Relaxed point defects in Zn2MgS3 (Cc)

Each is one defect in a periodic cell, named by the atoms that it adds and removes. Nearby atoms may have rearranged, and its site needn't be the most stable one. Unless it was free, the lattice is the bulk crystal's, which may come from another functional.

S in place of one Mg atom (Mg7S25Zn16, charge -1, atomic moments summing to 0.7 μB), loosely relaxed in r2SCAN+rVV10:
48
Lattice="5.5624 -5.8024 -6.294 5.5624 5.8024 -6.294 7.8084 -5.8024 6.3118" pbc="T T T"
Zn 10.026 -1.023 -9.416
S 8.945 -2.934 -8.657
S 12.254 -1.06 -8.713
S 8.981 0.908 -8.613
Zn 12.311 -4.875 -6.254
Zn 8.945 -2.92 -6.332
Mg 12.226 -1.016 -6.296
Zn 8.918 0.874 -6.276
S 7.788 -4.809 -5.598
S 11.143 1.032 -5.561
S 14.502 -4.772 -5.51
S 11.146 -3.02 -5.481
S 5.433 -0.157 -5.477
S 7.741 2.772 -5.497
S 7.998 -1.045 -5.442
Mg 7.777 -4.827 -3.196
Zn 4.444 -2.992 -3.221
Zn 7.872 -1.001 -3.155
Mg 4.578 0.833 -3.214
Zn 11.265 -6.836 -3.141
Mg 14.478 -4.939 -3.078
Zn 11.159 -2.971 -3.143
Mg 11.163 0.968 -3.143
Zn 7.817 2.834 -3.143
S 13.38 -6.914 -2.363
S 10.077 -4.903 -2.413
S 13.369 -2.87 -2.363
S 6.651 -2.848 -2.364
S 3.325 -1.095 -2.425
S 10.077 -1.069 -2.368
S 10.007 -8.66 -2.346
S 6.822 0.918 -2.286
Zn 9.809 -4.859 -0.133
Zn 13.4 -2.721 -0.059
Zn 13.39 -10.543 -0.015
Zn 10.09 -8.696 0.003
Zn 6.661 -2.855 -0.029
Mg 3.328 -1.038 -0.015
Mg 10.045 -0.991 0.04
S 12.24 -8.746 0.795
S 8.957 -6.792 0.793
S 11.893 -4.339 0.785
S 8.842 -2.967 0.789
S 5.607 -0.968 0.798
S 12.342 -0.871 0.84
Zn 8.943 -6.781 3.136
Zn 8.95 -2.917 3.169
S 7.893 -4.874 3.941

Mg in place of one S atom (Mg9S23Zn16, charge +2), relaxed in r2SCAN+rVV10:
48
Lattice="5.5624 -5.8024 -6.294 5.5624 5.8024 -6.294 7.8084 -5.8024 6.3118" pbc="T T T"
Zn 13.402 -2.828 -9.492
Zn 10.074 -1.025 -9.443
S 12.265 -0.988 -8.701
S 8.886 -2.848 -8.623
S 8.965 0.879 -8.638
Zn 5.614 -4.915 -6.289
Zn 8.94 -2.944 -6.302
Zn 15.588 -2.909 -6.327
Mg 12.302 -1.087 -6.293
Zn 8.946 0.975 -6.318
Zn 12.319 -4.851 -6.239
S 14.502 -4.814 -5.571
S 7.879 -0.983 -5.58
S 11.125 -3.044 -5.494
S 11.133 0.913 -5.534
S 7.762 2.789 -5.495
S 7.752 -4.716 -5.416
Zn 8.146 -0.689 -3.381
Zn 4.281 -3.099 -3.329
Mg 14.473 -4.873 -3.156
Zn 11.197 -3.02 -3.158
Mg 4.408 1.031 -3.246
Zn 11.079 -6.765 -3.082
Mg 11.245 0.958 -3.105
Mg 7.588 -4.531 -2.967
S 13.307 -6.873 -2.458
S 9.998 -8.688 -2.372
S 9.989 -4.839 -2.368
S 3.445 -1.084 -2.367
S 10.112 -1.085 -2.398
S 6.73 0.864 -2.352
S 13.382 -2.873 -2.342
Mg 5.912 -1.494 -1.796
Mg 13.376 -6.821 -0.043
Zn 10.082 -4.908 -0.04
Zn 13.377 -2.891 -0.011
Mg 10.067 -1.03 0.026
Mg 3.248 -0.948 0.119
Zn 6.806 -3.089 0.222
S 12.243 -8.825 0.73
S 12.274 -4.807 0.685
S 5.658 -1.059 0.725
S 9.028 -6.803 0.817
S 8.975 -3.041 0.838
S 12.344 -1.001 0.835
Zn 8.926 -6.822 3.125
Zn 8.943 -2.956 3.189
S 7.965 -4.903 3.987

Mg in place of one S atom (Mg9S23Zn16, charge +4), relaxed in r2SCAN+rVV10:
48
Lattice="5.5624 -5.8024 -6.294 5.5624 5.8024 -6.294 7.8084 -5.8024 6.3118" pbc="T T T"
Zn 10.048 -0.938 -9.366
S 12.237 -1.16 -8.669
S 8.978 0.935 -8.603
S 8.796 -2.865 -8.519
Mg 6.687 -2.875 -7.079
Zn 9.444 -2.352 -6.368
Zn 12.39 -4.943 -6.293
Zn 8.913 0.886 -6.278
Zn 5.634 2.939 -6.302
Mg 12.384 -1.074 -6.225
S 11.13 0.931 -5.593
S 14.563 -4.807 -5.518
S 7.752 -1.1 -5.48
S 11.267 -3.077 -5.403
S 7.757 2.697 -5.407
Mg 11.179 0.957 -3.192
Zn 11.167 -6.864 -3.087
Mg 14.512 -4.83 -3.12
Zn 4.495 -2.992 -3.14
Zn 11.19 -2.952 -3.055
Zn 7.864 -1.016 -3.066
Zn 7.868 2.77 -3.075
Mg 4.506 0.965 -2.974
Mg 7.853 -4.916 -2.631
S 6.671 -2.875 -2.367
S 3.377 -1.082 -2.392
S 10.072 -1.052 -2.432
S 10.057 -8.705 -2.296
S 13.414 -6.9 -2.287
S 10.201 -4.909 -2.301
S 13.375 -2.86 -2.279
S 6.802 0.882 -2.294
Zn 12.666 -10.811 -0.109
Mg 3.645 -1.533 -0.093
Zn 10.038 -8.696 0.014
Zn 10.082 -4.912 0.023
Zn 6.624 -2.928 -0.017
Mg 9.972 -1.062 -0.03
Mg 13.168 -6.429 0.126
S 8.833 -3.062 0.671
S 12.392 -8.737 0.789
S 9.076 -6.796 0.893
S 12.244 -1.081 0.917
S 5.717 -0.991 0.893
S 12.148 -4.538 0.953
Zn 8.866 -2.888 2.863
Zn 8.997 -6.867 3.209
S 7.983 -4.824 4.068

Mg in place of one S atom (Mg9S23Zn16, charge -2), relaxed in r2SCAN+rVV10:
48
Lattice="5.5624 -5.8024 -6.294 5.5624 5.8024 -6.294 7.8084 -5.8024 6.3118" pbc="T T T"
Zn 9.995 -0.958 -9.485
S 8.922 -2.916 -8.849
S 9.007 1.021 -8.796
S 12.211 -0.995 -8.689
Zn 8.344 -2.809 -6.513
Zn 8.243 0.888 -6.512
Zn 5.569 -4.866 -6.279
Mg 12.262 -0.993 -6.273
Zn 5.556 2.963 -6.262
Zn 12.215 -4.748 -6.139
Mg 6.344 -0.967 -6.041
S 7.768 -4.94 -5.583
S 14.476 -4.729 -5.525
S 10.95 0.9 -5.465
S 7.736 3 -5.459
S 11.023 -2.894 -5.388
Mg 9.073 -0.964 -4.937
Zn 7.004 -0.935 -3.383
Zn 4.539 -2.932 -3.289
Mg 4.561 0.948 -3.298
Mg 7.801 -4.793 -3.183
Mg 14.499 -4.864 -3.101
Zn 11.191 -2.901 -3.064
Mg 11.159 0.984 -3.067
Zn 7.769 2.895 -3.137
Zn 11.228 -6.772 -3.032
S 3.397 -1.039 -2.479
S 9.92 -1.026 -2.476
S 9.995 -8.626 -2.305
S 13.423 -6.871 -2.307
S 10.098 -4.841 -2.327
S 13.394 -2.822 -2.318
S 6.601 -2.951 -2.165
S 6.685 1.098 -2.132
Mg 3.446 -1.007 -0.055
Mg 9.897 -0.997 -0.051
Zn 10.146 -8.664 0.041
Zn 10.131 -4.859 0.019
Zn 6.586 -3.003 0.126
S 12.36 -4.85 0.613
S 12.378 -8.68 0.704
S 9.007 -6.764 0.817
S 8.853 -3.037 0.781
S 12.206 -0.95 0.757
S 5.683 -0.972 0.906
Zn 8.942 -2.912 3.12
Zn 8.978 -6.762 3.161
S 7.899 -4.853 3.96

Mg in place of one S atom (Mg9S23Zn16, charge -4), relaxed in r2SCAN+rVV10:
48
Lattice="5.5624 -5.8024 -6.294 5.5624 5.8024 -6.294 7.8084 -5.8024 6.3118" pbc="T T T"
Zn 10.093 -0.972 -9.417
S 9.048 -2.912 -8.762
S 12.341 -0.993 -8.681
S 9.214 0.99 -8.651
Zn 7.881 -2.244 -6.28
Mg 12.379 -0.973 -6.287
Zn 5.667 -4.822 -6.244
Zn 12.249 -4.787 -6.175
Zn 15.53 -3.002 -6.237
Zn 7.86 0.336 -6.235
Zn 5.632 2.949 -6.221
S 7.846 -4.779 -5.584
S 11.257 0.958 -5.387
S 7.79 2.852 -5.441
S 14.441 -4.825 -5.316
S 11.239 -2.865 -5.312
Mg 9.63 -0.943 -4.706
Zn 7.034 -0.892 -4.196
Zn 4.639 -2.952 -3.258
Mg 4.703 0.892 -3.301
Zn 11.049 -6.787 -3.199
Mg 7.802 -4.742 -3.21
Zn 14.664 -8.703 -3.103
Zn 7.768 2.826 -3.14
Zn 11.394 -2.935 -3.004
Mg 11.373 1.081 -3.002
Mg 14.684 -5.003 -2.753
S 13.225 -6.939 -2.525
S 3.455 -1.054 -2.464
S 10.104 -4.807 -2.372
S 9.986 -8.661 -2.295
S 13.567 -2.876 -2.26
S 6.765 -2.794 -2.296
S 10.302 -0.988 -2.313
S 6.83 0.996 -2.148
Mg 13.349 -6.762 -0.053
Zn 9.949 -4.757 -0.038
Zn 6.626 -2.912 -0.018
Mg 3.285 -1.006 -0.037
Mg 10.034 -0.948 0.064
S 12.11 -4.69 0.609
S 12.15 -8.826 0.705
S 9.068 -6.768 0.819
S 8.842 -2.925 0.815
S 5.567 -0.964 0.783
S 12.35 -0.93 0.82
Zn 9.067 -6.793 3.16
S 8.081 -4.852 4

Mg in place of one S atom (Mg9S23Zn16, charge +3, atomic moments summing to 0.3 μB), relaxed in r2SCAN+rVV10:
48
Lattice="5.5624 -5.8024 -6.294 5.5624 5.8024 -6.294 7.8084 -5.8024 6.3118" pbc="T T T"
Zn 10.051 -1.014 -9.479
S 12.233 -1.065 -8.685
S 8.902 -2.83 -8.61
S 8.978 0.893 -8.644
Zn 5.587 -4.916 -6.308
Zn 8.968 -2.908 -6.294
Mg 12.31 -1.068 -6.274
Zn 8.939 0.992 -6.326
Zn 12.351 -4.809 -6.215
S 14.521 -4.799 -5.559
S 7.882 -0.968 -5.585
S 7.754 -4.713 -5.494
S 11.134 -3.027 -5.485
S 11.127 0.932 -5.537
S 7.747 2.779 -5.492
Zn 4.008 -3.055 -3.429
Zn 8.175 -0.607 -3.411
Mg 4.418 1.071 -3.268
Zn 11.223 -3.002 -3.167
Zn 7.84 2.932 -3.199
Mg 7.812 -4.887 -3.121
Mg 14.469 -4.894 -3.145
Mg 11.233 0.915 -3.094
Zn 11.119 -6.8 -3.032
S 13.334 -6.903 -2.457
S 9.996 -8.711 -2.387
S 13.399 -2.875 -2.35
S 3.456 -1.058 -2.385
S 10.084 -1.112 -2.39
S 10.078 -4.856 -2.343
S 6.729 0.851 -2.335
Mg 5.842 -1.409 -1.73
Zn 10.024 -8.706 -0.056
Mg 13.385 -6.802 -0.046
Zn 10.072 -4.913 -0.008
Zn 13.368 -2.891 -0.026
Mg 10.067 -1.014 0.027
Mg 3.207 -0.974 0.09
Zn 6.782 -3.02 0.541
S 12.246 -8.81 0.7
S 12.271 -4.799 0.676
S 5.63 -1.014 0.731
S 9.031 -6.807 0.82
S 8.985 -3.028 0.84
S 12.346 -0.997 0.818
Zn 8.881 -6.806 3.116
Zn 8.982 -2.966 3.194
S 7.956 -4.89 3.974

Mg in place of one S atom (Mg9S23Zn16, charge +1, atomic moments summing to 0.5 μB), relaxed in r2SCAN+rVV10:
48
Lattice="5.5624 -5.8024 -6.294 5.5624 5.8024 -6.294 7.8084 -5.8024 6.3118" pbc="T T T"
Zn 13.365 -2.864 -9.468
Zn 10.078 -0.998 -9.431
S 12.267 -0.978 -8.694
S 9.017 0.965 -8.664
S 8.892 -2.836 -8.61
Zn 15.551 -2.901 -6.35
Zn 8.939 -2.911 -6.278
Mg 12.267 -1.076 -6.284
Zn 8.993 1.026 -6.324
Zn 5.59 2.924 -6.31
Zn 5.623 -4.907 -6.247
Zn 12.293 -4.872 -6.226
S 7.903 -0.921 -5.653
S 14.504 -4.815 -5.57
S 11.127 -3.046 -5.469
S 11.123 0.89 -5.452
S 7.781 2.831 -5.499
S 7.742 -4.666 -5.339
Zn 4.21 -2.976 -3.407
Zn 7.918 -0.931 -3.392
Zn 11.123 -6.799 -3.158
Mg 14.503 -4.86 -3.154
Mg 4.462 1.059 -3.222
Zn 11.178 -2.993 -3.129
Mg 11.187 0.921 -3.055
Mg 7.609 -4.466 -2.827
S 13.339 -6.867 -2.47
S 9.99 -8.676 -2.38
S 10.046 -4.875 -2.369
S 9.997 -1.11 -2.408
S 13.387 -2.865 -2.336
S 3.437 -1.027 -2.332
S 6.754 0.92 -2.339
Mg 5.936 -1.536 -1.749
Zn 6.956 -3.417 -0.202
Mg 13.405 -6.806 -0.058
Zn 10.108 -4.9 -0.035
Mg 10.028 -1.068 0.014
Mg 3.289 -0.886 0.188
S 12.22 -8.796 0.673
S 12.302 -4.805 0.702
S 5.689 -1.096 0.698
S 9.014 -6.794 0.825
S 12.322 -0.995 0.836
S 8.981 -3.074 0.868
Zn 8.926 -6.802 3.137
Zn 8.943 -2.976 3.188
S 7.94 -4.906 4.022

Mg in place of one S atom (Mg9S23Zn16, charge -1, atomic moments summing to 0.5 μB), relaxed in r2SCAN+rVV10:
48
Lattice="5.5624 -5.8024 -6.294 5.5624 5.8024 -6.294 7.8084 -5.8024 6.3118" pbc="T T T"
Zn 10.034 -0.958 -9.533
S 8.899 -2.884 -8.904
S 12.237 -1.005 -8.751
S 8.965 0.976 -8.822
Zn 8.542 -2.713 -6.631
Zn 8.566 0.797 -6.554
Zn 5.581 -4.832 -6.304
Mg 12.263 -0.996 -6.327
Zn 5.57 2.929 -6.283
Zn 12.19 -4.784 -6.14
Mg 6.282 -0.973 -5.997
S 7.794 -4.779 -5.615
S 14.453 -4.733 -5.543
S 10.934 0.893 -5.486
S 7.765 2.835 -5.496
S 10.993 -2.875 -5.413
Mg 9.129 -1.026 -4.794
Zn 7.001 -0.941 -3.33
Mg 4.513 0.933 -3.271
Mg 7.802 -4.763 -3.192
Zn 4.485 -2.923 -3.242
Zn 7.779 2.85 -3.152
Mg 14.448 -4.861 -3.134
Zn 11.189 -2.912 -3.059
Mg 11.157 0.997 -3.061
Zn 11.22 -6.771 -3.014
S 3.361 -1.04 -2.429
S 9.948 -1.026 -2.439
S 9.988 -8.627 -2.3
S 13.416 -6.856 -2.257
S 10.093 -4.836 -2.319
S 13.384 -2.823 -2.332
S 6.556 -2.955 -2.153
S 6.646 1.087 -2.133
Zn 10.122 -8.651 0.045
Zn 10.115 -4.859 0.023
Mg 3.356 -0.999 0.005
Mg 9.931 -0.991 -0.014
Zn 6.576 -2.957 0.138
S 12.356 -4.862 0.636
S 12.356 -8.684 0.746
S 12.267 -0.949 0.733
S 8.986 -6.755 0.819
S 8.84 -3.019 0.781
S 5.63 -0.966 0.924
Zn 8.897 -2.888 3.108
Zn 8.962 -6.754 3.16
S 7.895 -4.835 3.945

Mg in place of one S atom (Mg9S23Zn16, charge -3, atomic moments summing to 0.4 μB), relaxed in r2SCAN+rVV10:
48
Lattice="5.5624 -5.8024 -6.294 5.5624 5.8024 -6.294 7.8084 -5.8024 6.3118" pbc="T T T"
Zn 10.079 -0.933 -9.436
S 8.952 -2.84 -8.75
S 12.325 -0.985 -8.709
S 9.162 0.998 -8.648
Zn 8.153 -2.264 -6.407
Mg 12.4 -0.991 -6.305
Mg 5.586 -0.894 -6.32
Zn 7.848 0.337 -6.348
Zn 5.671 -4.841 -6.247
Zn 12.282 -4.827 -6.19
Zn 15.612 -2.97 -6.228
Zn 5.654 2.922 -6.212
S 7.861 -4.714 -5.606
S 14.489 -4.819 -5.371
S 11.194 0.91 -5.405
S 7.818 2.8 -5.444
S 11.281 -2.901 -5.32
Mg 9.661 -1.006 -4.737
Zn 7.049 -0.859 -4.065
Zn 11.07 -6.799 -3.171
Mg 7.809 -4.725 -3.213
Zn 4.614 -2.943 -3.209
Mg 4.592 0.965 -3.197
Zn 7.775 2.838 -3.137
Zn 11.371 -2.954 -3
Mg 11.329 1.052 -3.012
Mg 14.644 -4.965 -2.862
S 13.247 -6.932 -2.482
S 3.437 -1.044 -2.428
S 9.992 -8.664 -2.28
S 10.103 -4.826 -2.349
S 13.54 -2.866 -2.252
S 6.74 -2.792 -2.287
S 10.238 -1.015 -2.341
S 6.782 1.008 -2.175
Zn 9.97 -4.778 -0.018
Zn 6.577 -2.935 -0.01
Mg 3.284 -0.999 0
Mg 10.042 -0.982 0.047
S 12.249 -8.781 0.743
S 12.119 -4.682 0.697
S 9.083 -6.777 0.828
S 8.811 -2.943 0.787
S 5.579 -0.973 0.807
S 12.36 -0.944 0.81
Zn 9.016 -2.916 3.124
Zn 9.054 -6.791 3.169
S 8.041 -4.857 3.998

Zn in place of one S atom (Mg8S23Zn17, charge +4), relaxed in r2SCAN+rVV10:
48
Lattice="5.5624 -5.8024 -6.294 5.5624 5.8024 -6.294 7.8084 -5.8024 6.3118" pbc="T T T"
Zn 10.054 -0.963 -9.519
S 12.227 -1.033 -8.827
S 8.833 -2.787 -8.747
S 8.932 0.923 -8.739
Zn 9.075 -3.366 -6.632
Zn 9.082 1.436 -6.598
Mg 12.44 -1.046 -6.493
Zn 12.273 -5.002 -6.297
Zn 15.556 -2.895 -6.254
S 14.406 -4.778 -5.571
S 7.711 -4.717 -5.547
S 11.048 -2.932 -5.483
S 11.06 0.9 -5.525
S 7.703 2.752 -5.476
Zn 10.225 -1.01 -4.665
Mg 7.788 -4.792 -3.151
Zn 4.338 -2.885 -3.189
Mg 4.35 0.953 -3.215
Zn 7.812 2.866 -3.157
Zn 11.128 -6.747 -3.15
Mg 14.424 -4.783 -3.148
Zn 11.183 -3.101 -2.959
Mg 11.161 1.174 -2.994
S 13.34 -6.833 -2.481
Zn 7.58 -0.961 -2.537
S 3.27 -1.03 -2.377
S 9.895 -1.01 -2.447
S 9.936 -8.553 -2.295
S 10.027 -4.886 -2.294
S 6.528 -2.902 -2.288
S 13.326 -2.789 -2.347
S 6.625 1.035 -2.31
Mg 12.84 -6.796 -0.19
Zn 13.34 -10.641 -0.032
Zn 10 -4.839 0.037
Zn 13.339 -2.853 -0.033
Zn 6.703 -2.748 0.022
Mg 3.182 -0.994 0.027
Mg 10.03 -0.994 0.146
S 12.215 -4.717 0.72
S 12.194 -8.824 0.823
S 8.998 -6.766 0.844
S 8.829 -2.987 0.79
S 5.499 -0.967 0.823
S 12.321 -0.95 0.773
Zn 8.909 -6.738 3.15
Zn 8.861 -2.95 3.133
S 7.861 -4.842 3.959

Zn in place of one S atom (Mg8S23Zn17, charge -2), relaxed in r2SCAN+rVV10:
48
Lattice="5.5624 -5.8024 -6.294 5.5624 5.8024 -6.294 7.8084 -5.8024 6.3118" pbc="T T T"
Zn 13.353 -2.901 -9.399
Zn 10.04 -0.957 -9.375
S 8.935 -2.943 -8.826
S 9.059 1.071 -8.786
S 12.25 -0.982 -8.636
Zn 8.435 -2.889 -6.476
Mg 6.082 -0.96 -6.496
Zn 8.293 0.969 -6.5
Zn 5.556 -4.867 -6.287
Zn 5.55 2.961 -6.257
Mg 12.151 -0.987 -6.218
Zn 12.212 -4.719 -6.149
S 7.751 -4.949 -5.577
S 14.482 -4.69 -5.511
S 10.878 0.955 -5.526
S 10.954 -2.936 -5.408
S 7.726 3.003 -5.438
Zn 8.228 -0.969 -5.2
Zn 4.602 -2.874 -3.284
Mg 4.602 0.923 -3.269
Zn 11.154 -6.785 -3.161
Mg 7.809 -4.763 -3.172
Mg 14.545 -4.791 -3.1
Zn 11.132 -2.896 -3.094
Mg 11.069 0.932 -3.132
Zn 7.881 -0.892 -2.961
S 13.399 -6.864 -2.558
S 3.381 -1.03 -2.491
S 10.014 -8.63 -2.316
S 10.108 -4.869 -2.335
S 13.366 -2.823 -2.306
S 6.681 -2.835 -2.223
S 6.753 1.041 -2.164
S 10.121 -1.047 -2.134
Mg 3.423 -1.012 -0.075
Zn 10.13 -8.639 0.03
Zn 10.115 -4.909 0.007
Zn 6.575 -3.037 0.079
Mg 9.972 -1.008 0.221
S 12.361 -4.878 0.628
S 12.387 -8.65 0.689
S 8.95 -6.777 0.823
S 8.855 -3.096 0.781
S 5.67 -0.973 0.811
S 12.292 -0.951 0.89
Zn 8.958 -3.007 3.102
Zn 8.952 -6.765 3.164
S 7.845 -4.867 3.957

Zn in place of one S atom (Mg8S23Zn17, charge -4), loosely relaxed in r2SCAN+rVV10:
48
Lattice="5.5624 -5.8024 -6.294 5.5624 5.8024 -6.294 7.8084 -5.8024 6.3118" pbc="T T T"
Zn 13.259 -2.683 -9.401
Zn 10.03 -1.038 -9.389
S 9.054 -3.042 -8.65
S 12.222 -0.728 -8.743
S 8.854 0.86 -8.72
Zn 12.196 -4.928 -6.368
Zn 8.97 1.064 -6.403
Zn 5.607 -4.878 -6.256
Zn 8.936 -2.939 -6.319
Zn 15.48 -2.861 -6.319
Mg 12.158 -0.94 -6.347
Zn 5.565 2.876 -6.256
Mg 5.641 -1.088 -6.112
S 8.006 -0.9 -5.681
S 7.799 -4.796 -5.522
S 14.422 -4.791 -5.54
S 11.136 -2.979 -5.464
S 11.103 1.055 -5.487
S 7.776 2.883 -5.51
S 11.189 -6.699 -5.256
Zn 4.699 -3.198 -3.278
Zn 8.152 -1.409 -3.337
Mg 14.405 -4.862 -3.129
Zn 11.052 -2.96 -3.107
Mg 11.138 1.175 -3.119
Zn 14.629 -8.708 -2.995
Zn 11.116 -6.594 -2.976
Mg 7.412 -4.084 -2.968
Mg 4.684 0.521 -3.038
S 3.05 -1.173 -2.461
S 10.267 -0.907 -2.363
S 9.932 -8.502 -2.335
S 13.369 -6.854 -2.258
S 13.25 -2.909 -2.298
S 6.901 1.134 -2.346
S 9.928 -4.76 -2.21
Zn 6.233 -1.873 -2.191
Zn 6.816 -2.957 -0.234
Mg 3.463 -0.988 -0.086
Mg 9.976 -1.021 0.006
Zn 10.042 -4.828 0.106
S 12.104 -8.847 0.659
S 8.866 -6.753 0.829
S 12.276 -4.852 0.832
S 12.295 -1.004 0.842
S 8.958 -2.974 0.993
Zn 8.727 -6.756 3.193
S 7.84 -4.767 4

Zn in place of one S atom (Mg8S23Zn17, charge +3, atomic moments summing to 0.5 μB), relaxed in r2SCAN+rVV10:
48
Lattice="5.5624 -5.8024 -6.294 5.5624 5.8024 -6.294 7.8084 -5.8024 6.3118" pbc="T T T"
Zn 10.048 -0.966 -9.506
S 12.224 -1.038 -8.769
S 8.838 -2.785 -8.695
S 8.939 0.928 -8.706
Zn 9.008 -3.187 -6.504
Zn 9.029 1.314 -6.511
Mg 12.388 -1.026 -6.399
Zn 12.247 -4.935 -6.291
Zn 15.567 -2.886 -6.275
S 14.416 -4.772 -5.58
S 7.725 -4.74 -5.542
S 11.072 -2.908 -5.455
S 11.069 0.898 -5.517
S 7.714 2.786 -5.466
Zn 9.617 -0.995 -4.906
Mg 14.439 -4.792 -3.16
Zn 4.371 -2.898 -3.17
Mg 4.373 0.974 -3.172
Zn 11.134 -6.753 -3.145
Mg 7.801 -4.814 -3.138
Mg 11.175 1.089 -3.053
Zn 7.823 2.879 -3.134
Zn 11.183 -3.037 -3.045
Zn 7.654 -0.97 -2.675
S 13.351 -6.831 -2.45
S 9.96 -1.028 -2.495
S 3.291 -1.032 -2.387
S 9.979 -8.594 -2.316
S 10.064 -4.864 -2.308
S 6.564 -2.891 -2.302
S 13.338 -2.804 -2.341
S 6.665 1.011 -2.324
Mg 12.968 -6.796 -0.129
Zn 13.346 -10.654 -0.016
Zn 10.02 -4.839 0.024
Zn 13.346 -2.852 -0.022
Zn 6.677 -2.818 0.027
Mg 3.243 -0.99 0.016
Mg 10.002 -0.997 0.061
S 12.232 -4.727 0.745
S 12.205 -8.82 0.827
S 9.009 -6.762 0.837
S 8.838 -2.992 0.793
S 5.544 -0.97 0.818
S 12.293 -0.956 0.781
Zn 8.878 -2.943 3.134
Zn 8.918 -6.747 3.154
S 7.876 -4.841 3.967

Zn in place of one S atom (Mg8S23Zn17, charge -1, atomic moments summing to 0.5 μB), relaxed in r2SCAN+rVV10:
48
Lattice="5.5624 -5.8024 -6.294 5.5624 5.8024 -6.294 7.8084 -5.8024 6.3118" pbc="T T T"
Zn 10.018 -0.942 -9.379
S 9.009 1.082 -8.803
S 8.894 -2.852 -8.637
S 12.228 -1.049 -8.646
Zn 8.311 1.011 -6.558
Mg 5.875 -0.703 -6.421
Zn 12.341 -4.872 -6.269
Zn 5.568 -4.794 -6.293
Zn 5.55 3.044 -6.265
Zn 8.906 -3.014 -6.204
Mg 12.166 -1.008 -6.234
S 7.767 -4.905 -5.555
S 14.559 -4.722 -5.587
S 10.827 0.899 -5.54
S 7.725 2.99 -5.459
S 11.169 -3.075 -5.435
Zn 8.215 -0.965 -5.317
Zn 4.548 -2.85 -3.278
Mg 14.513 -4.784 -3.185
Mg 4.519 1.016 -3.182
Zn 11.156 -6.775 -3.15
Mg 7.795 -4.84 -3.146
Zn 11.158 -2.955 -3.105
Mg 11.078 0.933 -3.141
Zn 7.797 2.859 -3.12
Zn 7.825 -1.102 -3
S 13.387 -6.824 -2.496
S 3.363 -1 -2.475
S 10.015 -8.634 -2.336
S 10.087 -4.873 -2.315
S 13.367 -2.824 -2.306
S 10.069 -1.09 -2.266
S 6.777 0.932 -2.292
S 6.632 -2.925 -2.216
Mg 3.415 -1 -0.064
Zn 10.155 -8.61 0.004
Zn 10.035 -4.866 0.027
Zn 6.54 -3.059 0.108
Mg 9.999 -1.046 0.118
S 12.419 -8.57 0.701
S 12.25 -4.702 0.717
S 8.95 -6.774 0.823
S 8.812 -3.055 0.83
S 5.67 -0.996 0.814
S 12.286 -0.886 0.878
Zn 8.941 -6.757 3.164
Zn 8.951 -2.972 3.169
S 7.835 -4.858 3.964

Zn in place of one S atom (Mg8S23Zn17, charge -3, atomic moments summing to 0.4 μB), loosely relaxed in r2SCAN+rVV10:
48
Lattice="5.5624 -5.8024 -6.294 5.5624 5.8024 -6.294 7.8084 -5.8024 6.3118" pbc="T T T"
Zn 13.218 -2.811 -9.398
Zn 10.034 -0.963 -9.401
S 12.229 -0.821 -8.715
S 8.827 0.887 -8.709
S 8.999 -2.912 -8.608
Zn 8.961 1.067 -6.394
Zn 5.587 -4.862 -6.259
Zn 12.188 -4.923 -6.346
Zn 8.925 -2.883 -6.269
Zn 15.473 -2.864 -6.332
Mg 12.183 -0.934 -6.307
Zn 5.563 2.913 -6.275
Mg 5.603 -1.062 -6.174
S 7.952 -0.87 -5.652
S 14.406 -4.788 -5.554
S 7.78 -4.754 -5.504
S 11.134 -2.98 -5.467
S 7.754 2.87 -5.494
S 11.076 1.021 -5.444
Zn 4.681 -3.234 -3.307
Zn 8.093 -1.226 -3.309
Zn 11.053 -6.638 -3.061
Mg 14.38 -4.865 -3.142
Zn 11.12 -2.92 -3.11
Mg 4.536 0.824 -3.097
Mg 11.181 1.152 -3.079
Zn 14.585 -8.691 -2.985
Mg 7.517 -4.281 -2.997
S 3.261 -1.109 -2.422
S 10.239 -0.914 -2.366
S 6.819 0.987 -2.361
S 9.897 -8.543 -2.35
S 13.298 -6.85 -2.306
S 9.971 -4.745 -2.253
S 13.325 -2.853 -2.311
Zn 6.397 -2.213 -2.195
Zn 6.844 -3.044 -0.122
Mg 3.384 -0.961 -0.01
Mg 9.965 -1.019 0.007
Zn 10.032 -4.811 0.073
S 12.098 -8.829 0.654
S 8.911 -6.741 0.839
S 12.266 -4.813 0.782
S 12.289 -0.981 0.842
S 5.61 -0.947 0.948
S 8.975 -2.974 1.013
Zn 8.907 -6.746 3.199
S 7.898 -4.802 4.008
